Relaxed structures from a DFT study of the reaction Al-O + H2O → Al-OH + H-O of one molecule with one Al-O bond in amorphous Al3O3N

They can include metastable forms, forms that only their symmetry keeps from distorting, and reference structures, such as a clean host or a free molecule. Many lattices were held, and may come from another functional. Learned potentials proposed many of the starting structures, and made any amorphous part.

A cell of the film with the gas or its products, at a minimum along the reaction's path (48 Al, 2 H, 16 N and 49 O atoms), relaxed in r2SCAN+rVV10:
115
Lattice="10.7766 0.1565 -0.1228 0.1554 10.5228 -0.1041 -0.1265 -0.1055 10.3936" pbc="T T T"
O 0.719 7.269 -0.007
Al 1.203 9.147 -0.011
O 10.662 2.106 0.211
O 1.812 0.214 0.584
N 9.742 4.792 0.599
N 5.907 1.443 0.717
Al 3.381 4.546 0.673
Al 10.289 6.543 0.803
Al 7.663 0.731 0.908
N 2.138 3.161 0.957
O 8.929 7.602 1.046
Al 7.225 8.222 1.038
Al 0.371 3.53 1.108
O 10.418 9.96 1.073
O 4.77 9.214 1.153
Al 5.699 3.256 1.364
N 3.182 6.286 1.489
Al 10.412 1.113 1.687
O 8.74 1.831 1.769
Al 4.568 7.49 1.81
O 1.935 8.664 1.848
O 7.082 4.106 1.933
Al 5.051 0.319 1.969
N 7.744 9.786 1.966
N 6.347 7.029 2.145
Al 9.439 8.96 2.064
Al 8.846 3.881 2.245
Al 2.334 10.307 2.264
O 3.506 1.015 2.375
O 4.349 3.675 2.38
O 0.323 6.326 2.495
Al 2.926 2.683 2.628
Al 1.902 7.089 2.591
O 10.562 3.458 2.671
Al 6.915 5.504 3.007
O 0.826 0.78 3.075
H 8.186 2.063 3.297
O 8.689 5.432 3.286
O 4.438 8.107 3.515
O 5.871 0.738 3.627
O 9.725 8.228 3.65
Al 7.41 10.174 3.703
O 8.292 2.864 3.863
Al 10.014 6.446 3.863
Al 6.054 7.605 3.919
O 2.767 10.031 4.148
N 2.114 2.801 4.301
Al 0.392 3.51 4.448
O 2.074 7.338 4.35
O 8.92 10.581 4.556
Al 1.735 0.937 4.719
H 7.675 2.799 4.652
N 6.182 5.924 4.702
O 0.454 5.246 4.825
Al 3.343 8.532 4.816
N 7.05 8.783 4.849
Al 8.969 8.775 5.179
Al 5.623 1.276 5.32
O 3.391 5.138 5.52
Al 1.872 6.05 5.534
O 4.931 2.839 5.74
O 9.131 6.829 5.662
Al 9.175 1.373 5.783
N 10.227 2.981 5.818
Al 3.19 3.337 5.783
O 0.44 0.608 5.901
O 7.254 1.901 5.891
Al 7.521 6.079 5.945
Al 4.847 5.987 6.117
O 5.012 10.491 6.088
O 2.693 1.567 6.406
N 4.202 7.802 6.354
O 7.72 4.425 6.539
Al 5.971 8.898 6.472
O 10.152 8.917 6.53
Al 1.017 2.218 6.905
Al 6.315 3.224 6.926
Al 9.363 3.996 7.007
O 1.85 3.809 7.053
O 6.666 7.16 7.097
N 1.389 6.748 7.177
O 2.304 9.693 7.151
Al 0.543 10.078 7.247
Al 10.229 7.108 7.254
O 9.391 0.697 7.437
O 7.397 9.702 7.366
Al 3.537 0.361 7.512
O 5.323 4.775 7.471
Al 2.728 8.019 7.636
N 10.145 5.327 8.008
Al 1.258 5.104 8.111
Al 9.082 9.587 8.157
O 6.01 1.892 8.252
O 9.027 7.798 8.444
O 0.702 1.635 8.533
O 4.883 9.962 8.485
O 8.854 3.117 8.561
Al 7.344 7.385 8.735
Al 6.617 10.503 8.734
O 3.295 1.51 9.045
Al 9.673 1.587 9.013
O 0.051 9.639 8.956
Al 5.53 5.255 9.199
Al 8.899 4.739 9.338
O 7.338 5.637 9.293
Al 4.851 2.157 9.543
O 2.286 5.125 9.537
N 2.777 8.332 9.452
O 8.188 0.45 9.619
O 4.846 6.77 9.705
Al 4.673 8.611 9.712
N 6.652 8.729 9.772
Al 1.78 1.6 10.05
N 4.857 3.874 10.205
Al 2.366 6.757 10.22

A cell of the film with the gas or its products, at a minimum along the reaction's path (48 Al, 2 H, 16 N and 49 O atoms), relaxed in r2SCAN+rVV10:
115
Lattice="10.7766 0.1565 -0.1228 0.1554 10.5228 -0.1041 -0.1265 -0.1055 10.3936" pbc="T T T"
O 0.71 7.296 -0.034
Al 1.166 9.155 -0.031
O 10.671 2.13 0.156
O 1.761 0.232 0.57
N 9.762 4.837 0.557
N 5.924 1.438 0.7
Al 3.374 4.554 0.677
Al 10.286 6.56 0.787
Al 7.688 0.731 0.892
N 2.115 3.181 0.934
O 8.922 7.618 1.034
Al 7.217 8.209 1.034
Al 0.336 3.567 1.086
O 10.395 9.944 1.051
O 4.78 9.195 1.164
Al 5.699 3.235 1.397
N 3.144 6.276 1.502
Al 10.484 1.094 1.608
O 8.796 1.811 1.74
Al 4.606 7.404 1.735
O 1.921 8.681 1.825
Al 5.066 0.306 1.944
N 7.714 9.794 1.968
N 6.388 6.965 2.147
Al 9.415 8.966 2.068
O 7.079 3.93 2.159
Al 2.363 10.31 2.235
O 3.516 1.032 2.299
O 4.325 3.687 2.366
Al 8.829 3.632 2.492
O 0.31 6.36 2.488
Al 2.909 2.689 2.586
Al 1.895 7.117 2.592
O 10.611 3.475 2.67
O 0.857 0.79 3.045
Al 6.947 5.448 3.059
H 8.363 1.806 3.429
O 8.71 5.301 3.385
O 4.429 8.043 3.47
O 5.819 0.731 3.626
O 9.671 8.199 3.641
Al 7.367 10.168 3.717
Al 10.002 6.426 3.845
Al 6.043 7.569 3.9
O 8.555 2.531 4.053
O 2.845 10.076 4.111
N 2.148 2.823 4.278
O 2.046 7.416 4.346
Al 0.451 3.556 4.438
O 8.887 10.531 4.57
Al 1.78 0.964 4.692
N 6.177 5.912 4.724
O 0.484 5.287 4.813
Al 3.372 8.552 4.774
N 7.006 8.768 4.84
H 7.501 2.391 5.065
Al 8.933 8.754 5.175
Al 5.464 1.3 5.281
O 3.38 5.209 5.492
Al 1.869 6.128 5.525
Al 9.447 1.376 5.574
O 4.87 2.897 5.738
O 9.109 6.832 5.668
O 0.439 0.569 5.793
N 10.351 3.033 5.846
Al 3.174 3.42 5.757
O 7.086 1.917 5.873
Al 7.513 6.063 5.964
Al 4.841 6.026 6.124
O 4.97 10.506 6.102
N 4.194 7.838 6.346
O 2.679 1.581 6.386
O 7.703 4.397 6.545
Al 5.954 8.909 6.455
O 10.139 8.932 6.512
Al 1.084 2.293 6.934
Al 6.239 3.271 6.944
Al 9.367 3.984 6.998
O 1.925 3.857 7.084
O 6.651 7.164 7.103
N 1.38 6.79 7.173
Al 10.222 7.126 7.24
O 2.284 9.734 7.155
Al 0.528 10.121 7.218
O 9.399 0.744 7.337
O 7.369 9.72 7.35
Al 3.518 0.387 7.532
O 5.286 4.829 7.506
Al 2.711 8.061 7.625
N 10.143 5.344 7.973
Al 1.262 5.149 8.11
Al 9.072 9.623 8.088
O 5.985 1.93 8.236
O 9.032 7.835 8.425
O 0.716 1.613 8.492
O 8.867 3.13 8.549
O 4.867 9.999 8.511
Al 7.365 7.41 8.723
Al 6.608 10.508 8.737
O 10.798 9.847 8.808
O 3.285 1.548 9.048
Al 9.671 1.589 8.956
Al 8.909 4.757 9.324
Al 5.529 5.293 9.25
O 7.335 5.666 9.286
N 2.784 8.342 9.441
O 2.31 5.156 9.521
O 8.184 0.464 9.578
Al 4.853 2.176 9.552
Al 4.666 8.635 9.731
N 6.641 8.73 9.763
O 4.839 6.776 9.907
Al 1.756 1.627 10.042
N 4.885 3.889 10.237
Al 2.359 6.776 10.231

A cell of the film after the reaction (48 Al, 2 H, 16 N and 49 O atoms), relaxed in r2SCAN+rVV10:
115
Lattice="10.7766 0.1565 -0.1228 0.1554 10.5228 -0.1041 -0.1265 -0.1055 10.3936" pbc="T T T"
O 0.729 7.333 -0.067
Al 1.184 9.171 -0.065
O 10.643 2.12 0.155
N 9.853 4.884 0.441
O 1.763 0.242 0.551
N 5.931 1.417 0.664
Al 3.371 4.559 0.656
Al 10.316 6.578 0.732
Al 7.706 0.741 0.904
N 2.094 3.19 0.931
O 8.932 7.613 0.997
Al 7.23 8.209 1.007
O 10.416 9.941 1.037
Al 0.3 3.566 1.089
O 4.791 9.175 1.121
Al 5.699 3.229 1.364
N 3.187 6.306 1.461
Al 10.474 1.091 1.616
O 8.794 1.77 1.809
Al 4.595 7.462 1.806
O 1.953 8.684 1.813
Al 5.074 0.284 1.914
N 7.722 9.782 1.94
Al 9.424 8.959 2.036
O 7.078 3.91 2.136
N 6.387 6.976 2.108
Al 2.363 10.318 2.214
O 3.528 1.023 2.267
O 4.323 3.688 2.326
O 0.334 6.342 2.442
Al 2.917 2.68 2.554
Al 1.905 7.116 2.562
Al 8.741 3.423 2.652
O 10.552 3.441 2.674
O 0.869 0.796 3.033
Al 6.965 5.454 2.999
O 8.707 5.251 3.383
O 4.498 8.108 3.495
O 5.819 0.715 3.573
O 9.691 8.157 3.588
Al 7.45 10.267 3.68
Al 10.012 6.383 3.789
Al 6.124 7.613 3.877
O 2.849 10.079 4.092
O 8.404 2.575 4.205
N 2.175 2.817 4.252
O 2.104 7.405 4.313
Al 0.484 3.558 4.404
O 9.007 10.51 4.488
Al 1.791 0.967 4.669
N 6.208 5.939 4.676
H 8.038 3.224 4.833
O 0.52 5.286 4.764
Al 3.398 8.573 4.78
N 7.058 8.839 4.82
Al 8.978 8.746 5.111
Al 5.445 1.234 5.218
Al 9.427 1.407 5.488
O 3.417 5.192 5.458
Al 1.903 6.118 5.494
O 4.946 2.862 5.644
O 9.128 6.817 5.624
Al 3.222 3.403 5.726
O 0.464 0.596 5.788
N 10.386 3.034 5.8
Al 7.544 6.023 5.914
O 7.064 1.582 6.029
Al 4.873 6.022 6.08
O 4.934 10.459 6.065
N 4.214 7.821 6.338
O 2.722 1.589 6.371
O 7.722 4.287 6.394
Al 5.967 8.9 6.428
O 10.146 8.926 6.478
H 7.198 0.853 6.687
Al 1.107 2.287 6.904
Al 6.248 3.195 6.913
Al 9.394 3.961 6.955
O 6.696 7.156 7.049
O 1.953 3.856 7.05
N 1.393 6.783 7.138
O 2.285 9.722 7.12
Al 10.224 7.123 7.191
Al 0.525 10.113 7.174
O 9.389 0.75 7.295
O 7.342 9.8 7.348
O 5.336 4.774 7.421
Al 3.517 0.372 7.523
Al 2.723 8.047 7.602
N 10.139 5.344 7.893
Al 1.265 5.142 8.075
Al 9.073 9.628 8.074
O 5.966 1.945 8.243
O 9.019 7.839 8.38
O 0.71 1.653 8.479
O 8.867 3.123 8.497
O 4.862 9.993 8.507
Al 7.358 7.367 8.697
O 10.797 9.872 8.775
Al 6.589 10.451 8.827
Al 9.682 1.587 8.933
O 3.268 1.537 9.037
Al 5.538 5.243 9.161
O 7.349 5.621 9.216
Al 8.941 4.755 9.269
N 2.777 8.359 9.415
Al 4.83 2.169 9.539
O 2.294 5.157 9.505
O 8.187 0.458 9.58
O 4.844 6.761 9.633
Al 4.661 8.589 9.68
N 6.649 8.703 9.734
Al 1.739 1.643 10.032
N 4.876 3.886 10.207
Al 2.371 6.785 10.192

A cell of the film after the reaction (48 Al, 2 H, 16 N and 49 O atoms), relaxed in r2SCAN+rVV10:
115
Lattice="10.8523 -0.1464 0.0521 -0.1467 10.4098 0.0056 0.0527 0.005 10.5906" pbc="T T T"
N 0.309 4.325 0.15
O 9.184 2.365 0.428
Al 2.562 0.508 0.546
O 5.594 9.568 0.639
N 0.826 1.167 0.729
Al 1.992 4.697 0.725
N 4.794 6.633 0.897
Al 3.152 7.563 0.871
Al 10.058 10.268 1.031
Al 0.595 7.239 1.103
N 9.839 6.162 1.33
O 7.705 8.098 1.35
O 5.102 3.446 1.61
O 7.156 1.719 1.745
N 2.968 9.339 1.666
N 2.034 6.308 1.836
N -0.083 8.836 1.805
Al 6.174 7.394 1.865
Al 4.95 5.183 2.046
O 3.038 1.607 2.078
Al 10.225 4.462 2.133
Al 8.878 2.18 2.228
Al 9.2 7.646 2.168
Al 4.725 9.821 2.225
O 2.094 3.733 2.304
Al 1.202 2.046 2.365
H 2.984 3.32 2.367
O 8.496 3.944 2.435
O 9.251 0.367 2.454
O 6.542 5.829 2.574
O 10.522 2.699 2.669
Al 5.916 2.31 2.816
H 3.389 1.288 2.926
Al 1.434 9.437 2.883
O 5.563 8.493 3.127
O 5.243 0.735 3.404
O 1.207 0.706 3.455
O 3.884 5.137 3.471
Al 7.484 4.77 3.587
Al 2.024 5.469 3.564
O 0.251 4.998 3.657
O 8.619 8.081 3.818
Al 8.677 9.856 3.892
N 6.197 3.523 4.221
O 7.677 0.576 4.597
O 8.792 5.393 4.624
N 1.568 9.052 4.676
Al 4.497 4.093 4.774
Al 5.643 7.973 4.812
O 3.375 2.825 5.035
O 8.711 2.894 5.017
Al 10.052 4.118 5.01
Al 0.809 0.382 5.129
O 6.703 6.642 5.102
Al 5.94 0.421 5.236
O 9.814 10.136 5.188
Al 8.577 6.996 5.301
N 1.96 6.008 5.419
O 4.019 7.832 5.354
O 0.116 2.099 5.54
Al 9.169 1.277 5.602
Al 1.057 7.642 5.719
Al 7.133 3.123 5.819
Al 3.029 9.265 5.818
O 4.181 0.324 5.882
O 6.231 9.202 5.911
O 10.182 7.487 6.098
O 4.739 5.136 6.155
Al 3.557 6.458 6.438
O 6.332 1.688 6.464
Al 3.147 1.857 6.453
O 1.829 0.593 6.685
Al 6.345 5.864 6.714
N 10.431 4.336 6.867
Al 1.377 4.977 6.858
N 7.292 4.33 7.15
O 8.129 6.736 7.088
Al 0.023 2.655 7.247
N 2.117 8.34 7.238
O 9.069 1.472 7.332
O 1.899 3.277 7.344
O 5.4 7.148 7.576
Al 8.977 5.196 7.703
Al 6.488 8.72 7.706
Al 9.524 7.931 7.762
O 8.23 9.219 7.76
O 4.155 2.435 7.905
N 2.726 5.688 8.046
Al 5.69 1.509 8.094
Al 1.439 9.886 8.09
O 10.599 9.343 8.345
O 5.491 10.155 8.437
Al 9.42 0.161 8.495
Al 3.255 3.952 8.452
Al 2.457 7.363 8.746
O 0.079 1.779 8.778
O 10.025 6.51 8.776
Al 6.932 4.051 8.94
O 5.523 5.017 9.308
O 8.532 4.626 9.42
O 6.729 7.92 9.431
O 2.512 10.148 9.449
N 6.432 2.382 9.572
Al 5.341 6.773 9.55
O 3.955 8.021 9.599
Al 4.357 9.826 9.784
Al 9.893 5.428 10.212
N 8.72 -0.042 10.271
Al 0.039 2.533 10.349
O 3.254 3.765 10.258
O 1.628 7.475 10.262
O 4.261 1.092 10.553
Al 7.738 1.57 10.623
Al 4.804 2.766 10.581
Al 7.29 9.101 10.572

A cell of the film after the gas was taken out (48 Al, 16 N and 48 O atoms), relaxed in r2SCAN+rVV10:
112
Lattice="10.8523 -0.1464 0.0521 -0.1467 10.4098 0.0056 0.0527 0.005 10.5906" pbc="T T T"
Al 4.657 2.714 0.034
N 0.263 4.305 0.168
O 4.051 1.072 0.275
Al 2.404 0.343 0.391
O 9.165 2.314 0.415
O 5.589 9.594 0.613
N 0.836 1.188 0.775
Al 1.985 4.552 0.785
N 4.794 6.596 0.841
Al 3.135 7.507 0.841
Al 10.03 10.265 1.024
Al 0.6 7.208 1.093
N 9.83 6.163 1.333
O 7.684 8.086 1.352
O 5.079 3.421 1.607
N 2.935 9.339 1.604
O 7.113 1.699 1.742
N 2.033 6.239 1.795
Al 6.146 7.367 1.85
N -0.072 8.845 1.792
Al 4.896 5.152 2.033
Al 10.206 4.446 2.13
Al 8.815 2.17 2.214
Al 9.198 7.65 2.158
Al 4.687 9.865 2.192
O 2.146 3.582 2.26
O 9.213 0.349 2.421
Al 1.145 2.163 2.395
O 8.456 3.945 2.377
O 6.498 5.811 2.57
O 10.428 2.659 2.723
Al 5.868 2.307 2.816
Al 1.471 9.465 2.85
O 5.512 8.493 3.085
O 5.207 0.738 3.394
O 1.537 0.813 3.388
O 3.889 5.164 3.484
Al 2.032 5.323 3.507
Al 7.473 4.757 3.564
O 0.243 4.946 3.641
O 8.629 8.074 3.813
Al 8.679 9.846 3.871
N 6.186 3.515 4.213
O 7.679 0.537 4.602
O 8.795 5.354 4.609
N 1.569 9.092 4.637
Al 4.487 4.093 4.758
Al 5.634 7.972 4.777
Al 0.895 0.484 5.029
O 8.682 2.881 5.005
Al 10.081 4.043 5.014
O 3.375 2.852 5.08
O 6.704 6.648 5.084
O 9.907 10.217 5.053
Al 5.91 0.423 5.222
Al 8.587 6.96 5.281
O 4.009 7.824 5.325
N 1.928 5.987 5.383
O 0.136 2.206 5.455
Al 9.185 1.282 5.558
Al 1.048 7.646 5.656
Al 7.117 3.119 5.803
Al 3.04 9.266 5.778
O 4.16 0.337 5.919
O 6.19 9.203 5.898
O 10.175 7.501 6.073
O 4.731 5.138 6.152
Al 3.516 6.445 6.374
O 6.354 1.669 6.457
Al 3.121 1.92 6.5
O 1.763 0.673 6.659
Al 6.341 5.863 6.691
N 10.424 4.311 6.891
Al 1.378 4.971 6.867
O 8.137 6.698 7.066
Al 0.089 2.633 7.234
N 7.263 4.308 7.153
N 2.095 8.366 7.187
O 9.145 1.426 7.289
O 1.938 3.299 7.355
O 5.42 7.159 7.558
Al 8.954 5.156 7.709
Al 9.515 7.895 7.747
Al 6.472 8.722 7.689
O 8.221 9.196 7.731
O 4.177 2.446 7.929
N 2.725 5.741 8.015
Al 1.407 9.901 7.997
Al 5.685 1.507 8.067
O 10.592 9.314 8.347
Al 9.418 0.13 8.475
Al 3.457 4.091 8.457
O 5.481 10.17 8.463
Al 2.428 7.399 8.713
O 0.105 1.751 8.783
O 9.996 6.481 8.784
Al 6.848 4.035 8.93
O 5.345 4.972 9.139
O 2.547 10.194 9.324
O 8.432 4.647 9.449
O 6.711 7.901 9.423
Al 5.299 6.766 9.49
N 6.354 2.358 9.602
O 3.939 8.035 9.576
Al 4.367 9.813 9.814
N 8.705 -0.064 10.247
O 3.245 3.755 10.228
Al 9.845 5.409 10.225
O 1.617 7.533 10.249
Al 0.021 2.532 10.335
Al 7.698 1.542 10.622
Al 7.282 9.076 10.563

A cell of the film after the reaction (48 Al, 2 H, 16 N and 49 O atoms), relaxed in r2SCAN+rVV10:
115
Lattice="10.8304 -0.0225 -0.1457 -0.0193 10.6242 0.0151 -0.1452 0.0149 10.4436" pbc="T T T"
Al 5.221 8.936 -0.057
Al 6.552 1.021 0.016
H 4.073 2.809 -0.046
Al 8.193 7.133 -0.014
O 9.376 3.338 0.085
Al 2.092 9.026 0.136
Al 8.994 10.347 0.203
O 3.641 8.11 0.307
Al 0.507 5.879 0.403
O 9.223 8.561 0.377
Al 1.346 1.144 0.478
O 7.427 5.421 0.502
O 0.996 7.498 0.642
O 6.695 2.751 0.692
Al 5.846 6.165 0.744
O 5.311 10.579 0.705
N 6.544 7.879 0.812
O 4.041 2.578 0.915
O 7.998 0.709 1.285
Al 3.732 0.707 1.475
N 4.28 5.641 1.5
Al 10.611 8.519 1.527
O 1.238 9.573 1.654
Al 9.882 3.707 1.805
Al 3.894 3.941 2.036
O 0.156 5.116 1.958
O 2.046 1.394 2.103
Al 6.89 2.949 2.479
Al 6.721 8.109 2.641
O 3.75 9.716 2.562
O 9.686 9.811 2.56
O 10.719 2.626 2.927
O 10.598 7.385 2.918
Al 8.165 0.273 2.964
N 8.427 3.827 2.982
O 2.476 3.995 3.025
Al 2.217 9.064 3.031
O 4.48 1.244 3.129
Al 3.986 6.5 3.104
O 5.358 3.67 3.158
O 7.904 6.879 3.192
H 4.938 2.088 3.261
Al 0.98 6.064 3.258
Al 1.631 2.515 3.391
N 2.386 7.278 3.389
N 6.827 9.703 3.534
O 5.363 7.485 3.576
O 6.983 1.634 3.655
Al 4.977 10.212 3.722
Al 7.959 5.253 4.028
Al 9.355 7.346 4.107
Al 10.408 10.095 4.189
O 9.345 0.891 4.328
Al 9.384 2.694 4.32
O 1.368 9.886 4.367
N 4.032 5.694 4.832
Al 5.074 4.226 4.906
O 1.041 5.736 5.032
O 9.33 5.812 4.974
O 6.569 5.273 5.084
N 9.245 8.85 5.088
O 2.078 2.101 5.176
Al 2.54 6.667 5.212
Al 7.501 9.43 5.239
Al 5.544 6.783 5.33
Al 6.688 1.767 5.432
O 10.535 3.408 5.442
N 4.205 10.319 5.419
O 7.989 2.934 5.667
Al 3.665 1.445 5.827
O 6.3 8.331 5.936
N 5.084 2.688 6.043
Al 2.329 9.777 5.996
Al 10.666 5.152 6.131
N 6.99 0.205 6.402
Al 0.944 2.648 6.546
N 2.681 8.004 6.474
Al 10.064 8.708 6.673
O 0.633 9.846 6.694
Al 5.436 9.737 6.756
O 5.177 6.483 7.094
N 10.619 7.025 7.203
O 2.919 0.709 7.301
Al 8.145 3.499 7.31
O 1.233 4.179 7.443
O 9.36 4.72 7.464
O 0.257 1.622 7.798
Al 3.993 7.605 7.802
O 9.36 9.825 7.836
Al 8.071 0.376 7.884
Al 1.424 7.694 7.874
Al 5.132 2.994 8.037
O 8.611 2.064 8.249
Al 6.211 5.861 8.336
Al 9.336 6.275 8.252
N 6.708 4.054 8.398
Al 0.219 10.535 8.417
N 4.721 9.247 8.451
O 7.672 6.874 8.615
O 2.693 6.799 8.684
Al 3.79 0.313 8.829
O 3.654 3.538 8.767
O 5.284 1.437 8.915
Al 1.981 3.896 9.036
O 1.169 9.075 8.966
Al 10.168 2.229 9.257
O 7.456 10.588 9.488
O 4.997 6.198 9.573
N 10.411 0.537 10.019
O 0.982 2.768 10.019
O 9.621 6.102 9.966
Al 7.531 3.868 10.148
N 2.676 0.219 10.294
O 1.86 5.165 10.283
Al 3.262 6.349 10.325

A cell of the film with the gas or its products, at a minimum along the reaction's path (48 Al, 2 H, 16 N and 49 O atoms), relaxed in r2SCAN+rVV10:
115
Lattice="10.8304 -0.0225 -0.1457 -0.0193 10.6242 0.0151 -0.1452 0.0149 10.4436" pbc="T T T"
Al 8.264 6.996 0.029
Al 6.505 1.014 0.092
O 9.376 3.14 0.119
Al 2.106 8.89 0.138
Al 1.379 1.152 0.406
Al 0.534 5.781 0.434
O 3.67 7.999 0.356
O 9.349 8.434 0.365
O 5.196 10.405 0.38
O 6.592 2.797 0.51
O 7.548 5.338 0.538
O 0.998 7.425 0.636
Al 5.94 6.004 0.802
N 6.623 7.761 0.842
H 9.214 1.545 0.945
Al 3.739 0.604 1.358
O 9.6 0.871 1.549
N 4.343 5.465 1.496
Al 10.7 8.4 1.627
O 4.557 2.117 1.719
O 1.348 9.48 1.699
O 7.177 0.891 1.779
Al 9.78 3.662 1.863
O 2.074 1.395 2.028
O 0.145 5 1.973
H 10.272 1.378 2.133
Al 4.059 3.758 2.179
Al 6.466 2.446 2.443
Al 8.363 0.005 2.74
Al 6.783 7.99 2.673
O 3.886 10.021 2.724
O 9.725 9.424 2.776
O 10.763 2.552 2.931
N 8.299 3.526 3.015
O 2.505 3.981 2.991
O 10.683 7.202 2.957
Al 4.057 6.34 3.113
Al 2.383 9.06 3.072
Al 1.078 5.93 3.25
O 7.955 6.73 3.163
O 5.478 3.777 3.304
Al 1.683 2.494 3.363
N 2.491 7.232 3.374
O 5.424 7.346 3.562
N 6.986 9.566 3.56
Al 5.257 10.358 3.835
O 5.996 1.375 3.952
Al 7.929 5.074 3.991
Al 9.385 7.259 4.109
O 9.298 0.755 4.258
Al 9.299 2.559 4.346
O 1.419 9.803 4.397
Al 10.424 9.939 4.379
N 4.077 5.619 4.875
O 9.344 5.686 4.919
Al 5.135 4.159 5.017
O 1.104 5.646 5.027
O 2.147 2.087 5.178
O 6.653 5.209 5.209
Al 2.595 6.594 5.203
Al 5.606 6.694 5.336
N 9.292 8.694 5.26
Al 7.579 9.351 5.285
O 10.485 3.348 5.401
N 4.217 10.326 5.465
Al 6.479 1.678 5.594
O 7.883 2.755 5.633
O 6.303 8.265 5.912
Al 3.638 1.398 6.005
Al 2.363 9.659 5.989
Al 10.651 5.135 6.09
N 5 2.679 6.247
Al 1 2.762 6.441
N 6.974 0.107 6.455
N 2.702 7.908 6.484
O 0.592 9.858 6.707
Al 5.453 9.621 6.752
Al 10.081 8.672 6.882
O 5.24 6.398 7.107
Al 8.144 3.436 7.236
N 10.658 6.946 7.257
O 2.841 0.444 7.441
O 1.25 4.243 7.401
O 9.368 4.644 7.41
O 0.497 1.684 7.686
Al 4.041 7.488 7.779
Al 7.988 0.363 7.928
Al 1.497 7.495 7.891
O 9.079 9.55 8.047
O 8.74 1.984 8.091
Al 5.147 2.988 8.16
Al 1.094 0.072 8.312
Al 6.286 5.797 8.34
Al 9.372 6.159 8.262
N 6.779 4.001 8.385
N 4.805 9.084 8.437
O 2.799 6.637 8.683
O 7.739 6.805 8.651
O 5.375 1.349 8.848
O 3.652 3.53 8.793
O 1.371 8.947 8.892
Al 4.021 0.141 8.98
Al 10.287 2.102 9.048
Al 1.999 3.893 9.009
O 5.106 6.154 9.615
O 7.69 0.139 9.684
N -0.137 0.416 9.844
Al 9.26 9.902 9.828
O 0.981 2.757 9.976
O 9.669 5.945 9.965
Al 7.583 3.797 10.139
N 2.646 0.18 10.209
O 1.88 5.11 10.305
Al 3.352 6.194 10.344
Al 5.149 8.7 10.333

A cell of the film with the gas or its products, at a minimum along the reaction's path (48 Al, 2 H, 16 N and 49 O atoms), relaxed in r2SCAN+rVV10:
115
Lattice="10.8304 -0.0225 -0.1457 -0.0193 10.6242 0.0151 -0.1452 0.0149 10.4436" pbc="T T T"
O 9.415 3.225 0.013
Al 8.234 6.982 0.001
Al 6.572 1.004 0.058
Al 2.129 8.905 0.1
O 3.671 7.989 0.348
O 9.309 8.421 0.303
Al 0.52 5.784 0.403
O 5.25 10.422 0.42
O 6.64 2.785 0.469
O 7.536 5.335 0.505
Al 1.254 1.051 0.58
O 0.99 7.437 0.611
Al 5.926 5.996 0.756
N 6.6 7.75 0.82
Al 3.757 0.634 1.37
O 10.496 1.194 1.473
N 4.351 5.447 1.465
Al 10.674 8.429 1.517
H 10.206 0.271 1.72
O 7.477 0.949 1.681
O 4.679 2.091 1.714
O 1.332 9.508 1.659
Al 9.838 3.573 1.796
O 0.122 5.036 1.96
O 2.197 1.407 2.137
Al 4.165 3.727 2.147
H 10.714 1.644 2.365
Al 6.61 2.47 2.39
Al 6.711 7.953 2.648
O 9.741 9.686 2.551
O 3.895 9.99 2.706
Al 8.236 0.002 2.875
O 10.583 7.328 2.92
N 8.342 3.494 2.962
O 2.672 3.968 3.022
Al 2.378 9.061 3.032
Al 3.997 6.292 3.085
Al 0.965 6.032 3.232
O 7.894 6.71 3.151
O 0.054 2.787 3.293
O 5.588 3.793 3.282
N 2.439 7.226 3.341
Al 1.811 2.547 3.446
O 5.349 7.341 3.546
N 6.929 9.52 3.559
Al 5.223 10.362 3.836
O 6.109 1.336 3.87
Al 7.876 5.028 3.943
Al 9.317 7.211 4.104
O 9.307 0.801 4.2
Al 10.435 9.982 4.276
Al 9.346 2.617 4.354
O 1.407 9.809 4.353
N 4.047 5.608 4.862
O 9.319 5.64 4.866
Al 5.13 4.164 4.987
O 1.045 5.668 4.995
N 9.289 8.736 5.13
O 6.634 5.229 5.198
Al 2.564 6.583 5.18
O 2.15 2.128 5.257
Al 5.56 6.697 5.318
Al 7.543 9.325 5.289
Al 6.483 1.697 5.538
O 10.43 3.342 5.542
N 4.201 10.357 5.456
O 7.875 2.783 5.594
O 6.27 8.266 5.912
Al 3.629 1.415 6.047
Al 2.344 9.675 5.972
Al 10.618 5.138 6.1
N 5.009 2.677 6.206
N 6.956 0.119 6.398
N 2.685 7.914 6.45
Al 0.994 2.793 6.517
O 0.585 9.908 6.675
Al 10.089 8.704 6.774
Al 5.431 9.646 6.756
O 5.205 6.407 7.087
Al 8.156 3.443 7.211
N 10.63 6.986 7.196
O 9.305 4.718 7.387
O 2.841 0.441 7.452
O 1.219 4.287 7.46
O 0.545 1.728 7.785
Al 4.02 7.503 7.77
Al 7.985 0.386 7.855
Al 1.48 7.494 7.86
O 9.02 9.517 7.914
O 8.75 1.987 8.061
Al 5.139 2.981 8.141
Al 9.344 6.22 8.232
Al 1.082 0.084 8.331
N 6.764 3.997 8.349
Al 6.267 5.791 8.3
N 4.781 9.103 8.438
O 7.7 6.825 8.629
O 2.778 6.649 8.668
O 5.37 1.341 8.828
O 3.605 3.455 8.752
O 1.407 8.95 8.852
Al 3.987 0.17 8.989
Al 1.953 3.8 9.067
Al 10.249 2.079 9.16
O 7.657 0.078 9.582
N 10.654 0.293 9.636
O 5.084 6.123 9.577
Al 9.211 9.832 9.69
O 9.664 5.993 9.925
O 0.97 2.688 10.102
Al 7.607 3.807 10.088
N 2.629 0.187 10.255
O 1.867 5.097 10.293
Al 3.341 6.177 10.315
Al 5.141 8.725 10.329
